Relaxed surfaces of ScOsGe (P-62m)

Miller indices refer to the conventional cell with roughly a = 6.9 Å, c = 3.4 Å. A slab's termination, or an adsorbate's site, needn't be the most stable one. Unless it was free, the lattice is the bulk crystal's, which may come from another functional.

A (11-21) slab (15 Ge, 15 Os and 15 Sc atoms), relaxed in PBEsol with the first 13 atoms held:
45
Lattice="7.7214 0 0 -1.5789 7.5583 0 0 0 25.8565" pbc="T T F"
Ge 6.143 1.224 11.102
Ge -0.058 6.263 11.102
Os 2.249 2.768 12.348
Ge 3.803 4.68 12.32
Sc 0.427 0.526 12.798
Os 6.15 5.137 12.914
Os 3.771 7.07 12.914
Sc 5.049 2.395 13.298
Sc 1.312 5.432 13.298
Ge 3.042 0.577 13.537
Ge -0.058 3.096 13.537
Os 3.771 4.64 14.783
Ge 5.324 6.551 14.754
Ge 0.81 0.997 7.214
Os 5.427 6.678 7.765
Sc 3.351 4.123 7.981
Os 3.054 1.27 8.261
Os 0.619 3.25 8.261
Sc 6.036 1.602 8.404
Ge 6.072 4.34 8.379
Sc 0.334 6.236 8.404
Ge 3.007 6.831 8.379
Os 0.632 0.778 9.869
Ge 2.213 2.723 9.976
Sc 5.011 6.165 10.313
Os 4.604 3.239 10.409
Os 2.229 5.169 10.409
Sc 3.537 0.474 10.813
Sc -0.259 3.559 10.813
Sc 1.888 2.324 15.286
Os 6.885 1.39 15.4
Os -0.048 7.023 15.4
Sc 6.623 4.291 15.674
Sc 2.846 7.36 15.674
Ge 4.562 2.512 15.972
Ge 1.526 4.979 15.972
Os 5.274 6.49 17.223
Ge 0.667 0.82 17.55
Os 3.073 1.204 17.546
Os 0.55 3.254 17.546
Sc 3.282 4.038 17.87
Sc 5.875 1.604 18.101
Sc 0.368 6.079 18.101
Ge 6.045 4.316 18.318
Ge 2.988 6.8 18.318

A (10-11) slab (24 Ge, 24 Os and 24 Sc atoms), relaxed in PBEsol with the first 26 atoms held:
72
Lattice="7.7214 0 0 1.5212 12.3715 0 0 0 26.8001" pbc="T T F"
Os 1.456 1.72 11.478
Os 6.078 7.906 11.478
Ge 7.664 3.841 11.709
Ge 4.564 10.027 11.709
Ge 3.803 1.906 12.205
Sc 2.558 4.391 12.205
Ge 8.424 8.092 12.205
Sc 7.179 10.577 12.205
Ge 4.564 6.157 12.701
Ge 9.185 12.343 12.701
Os 5.357 3.675 12.931
Os 2.257 9.86 12.931
Sc 7.179 5.913 13.4
Sc 4.079 12.099 13.4
Os 5.357 0.705 13.692
Os 2.257 6.89 13.692
Sc 7.815 2.362 13.985
Sc 4.715 8.548 13.985
Os 2.978 2.482 14.453
Os 7.599 8.668 14.453
Ge 1.464 4.603 14.684
Ge 6.085 10.789 14.684
Ge 5.324 2.668 15.18
Sc 4.079 5.154 15.18
Ge 2.224 8.854 15.18
Sc 8.7 11.339 15.18
Sc 8.865 10.958 7.46
Os 3.603 11.485 8.088
Sc 4.611 0.703 8.171
Os 6.79 5.354 8.183
Sc 1.46 6.807 8.163
Ge 6.017 3.007 8.508
Ge 2.975 9.116 8.461
Os 7.495 0.905 8.637
Os 4.462 7.149 8.758
Ge 2.161 1.366 9.02
Ge 6.811 7.624 8.989
Sc 0.872 3.705 9.215
Sc 5.495 9.912 9.219
Ge 3.108 5.211 9.473
Ge 7.616 11.521 9.757
Os 8.467 9.089 9.918
Os 3.839 2.869 9.966
Sc 5.692 5.165 10.434
Sc 2.572 11.364 10.416
Os 8.395 6.125 10.672
Os 5.286 12.329 10.675
Sc 3.158 7.733 10.946
Sc 6.273 1.586 10.984
Ge 1.449 0.735 15.615
Ge 6.081 6.934 15.679
Os 6.917 4.463 15.972
Os 3.792 10.629 15.955
Sc 4.089 0.499 16.336
Sc 1.024 6.655 16.36
Os 6.942 1.489 16.675
Os 3.764 7.689 16.723
Sc 1.6 3.111 16.997
Sc 6.215 9.317 17.015
Os 4.579 3.288 17.41
Os 1.448 9.459 17.45
Ge 3.06 5.259 17.849
Ge 7.654 11.617 17.803
Sc 5.713 5.857 18.097
Sc 2.602 12.104 18.069
Ge 3.788 9.652 18.345
Ge 6.881 3.315 18.356
Os 0.657 5.285 18.533
Os 5.259 11.575 18.508
Ge 7.641 7.693 18.66
Ge 3.883 1.532 18.881
Sc 2.475 7.493 19.128

A (0001) slab (9 Ge, 9 Os and 9 Sc atoms), relaxed in PBEsol with the first 9 atoms held:
27
Lattice="6.9191 0 0 -3.4596 5.9921 0 0 0 23.4682" pbc="T T F"
Os 1.77 0 10.877
Os -0.885 1.533 10.877
Ge 3.46 1.997 10.877
Ge 0 3.995 10.877
Os 2.575 4.459 10.877
Ge 0 0 12.591
Sc 4.139 0 12.591
Sc 1.39 2.407 12.591
Sc -2.07 3.585 12.591
Ge 3.46 1.997 7.232
Ge 0 3.995 7.232
Os 1.999 0 7.698
Os -1 1.731 7.698
Os 2.46 4.261 7.698
Ge 0 0 9.073
Sc 4.158 0 9.145
Sc 1.381 2.392 9.145
Sc -2.079 3.601 9.145
Os 1.701 0 14.394
Os -0.851 1.473 14.394
Ge 3.46 1.997 14.399
Ge 0 3.995 14.399
Os 2.609 4.519 14.394
Sc 4.217 0 15.956
Sc 1.351 2.34 15.956
Sc -2.109 3.652 15.956
Ge 0 0 16.291

A (20-21) slab (30 Ge, 30 Os and 30 Sc atoms), relaxed in PBEsol with the first 28 atoms held:
90
Lattice="9.7396 0 0 4.8241 12.9358 0 0 0 26.1784" pbc="T T F"
Ge 9.694 3.684 11.209
Ge 7.236 10.151 11.209
Sc 8.005 1.555 11.277
Sc 5.547 8.023 11.277
Os 5.453 0.178 11.961
Os 2.995 6.646 11.961
Sc 9.913 5.981 12.646
Sc 7.455 12.449 12.646
Ge 7.236 6.451 12.713
Ge 14.518 12.918 12.713
Os 3.567 2.302 13.115
Ge 6.03 2.291 13.089
Os 7.865 3.935 13.063
Sc 5.043 4.89 13.089
Ge 3.572 8.759 13.089
Os 10.848 8.77 13.115
Os 5.407 10.403 13.063
Sc 12.325 11.358 13.089
Sc 10.417 2.471 13.532
Ge 2.366 4.6 13.465
Sc 7.959 8.939 13.532
Ge 9.648 11.068 13.465
Os 7.865 1.095 14.217
Os 5.407 7.563 14.217
Sc 5.043 0.429 14.902
Sc 2.585 6.897 14.902
Ge 2.366 0.899 14.969
Ge 9.648 7.367 14.969
Os 5.105 11.493 7.921
Ge 1.464 0.679 8.125
Sc 12.249 10.602 8.149
Sc 5.101 4.193 8.186
Ge 2.419 4.666 8.218
Ge 9.59 11.067 8.177
Ge 8.525 6.845 8.355
Sc 9.92 3.091 8.61
Sc 7.489 9.427 8.611
Os 3.071 2.344 8.747
Os 10.195 8.69 8.731
Ge 4.77 9.132 8.69
Os 8.694 0.407 8.824
Ge 7.298 2.59 8.809
Os 6.109 6.997 8.9
Sc 5.438 0.639 8.988
Sc 2.98 7.145 9.04
Os 7.712 12.147 9.594
Os 10.277 5.734 9.702
Sc 7.518 5.041 10.275
Ge 4.772 5.543 10.45
Sc 5.019 11.456 10.423
Ge 12.04 12.034 10.43
Os 5.394 2.996 10.74
Os 1.031 1.337 10.766
Os 8.358 7.813 10.833
Os 12.665 9.475 10.752
Sc 9.891 10.385 10.847
Ge 3.537 1.272 10.863
Sc 2.625 3.891 10.879
Ge 10.844 7.8 10.887
Ge 8.498 3.205 15.294
Os 10.352 4.873 15.342
Sc 7.505 5.772 15.334
Ge 6.126 9.664 15.306
Sc 5.058 12.225 15.293
Os 6.012 3.246 15.432
Os 13.351 9.72 15.438
Os 7.958 11.37 15.414
Ge 4.806 5.564 15.726
Sc 10.451 9.806 15.756
Ge 12.091 12.047 15.757
Sc 3.076 3.365 15.904
Os 10.307 2.045 16.467
Os 7.957 8.542 16.584
Sc 5.139 7.919 17.149
Sc 7.531 1.481 17.182
Os 2.843 5.752 17.282
Os 10.103 12.038 17.345
Ge 4.876 1.684 17.377
Os 8.372 4.296 17.44
Os 5.796 10.787 17.428
Ge 12.184 8.23 17.478
Sc 2.623 0.285 17.563
Sc 9.913 6.668 17.57
Ge 10.851 4.053 17.81
Ge 9.669 0.044 17.947
Sc 5.474 4.344 17.969
Ge 7.23 6.436 18.009
Ge 8.075 10.559 18.098
Sc 12.866 10.83 18.063
Os 10.361 9.765 18.256
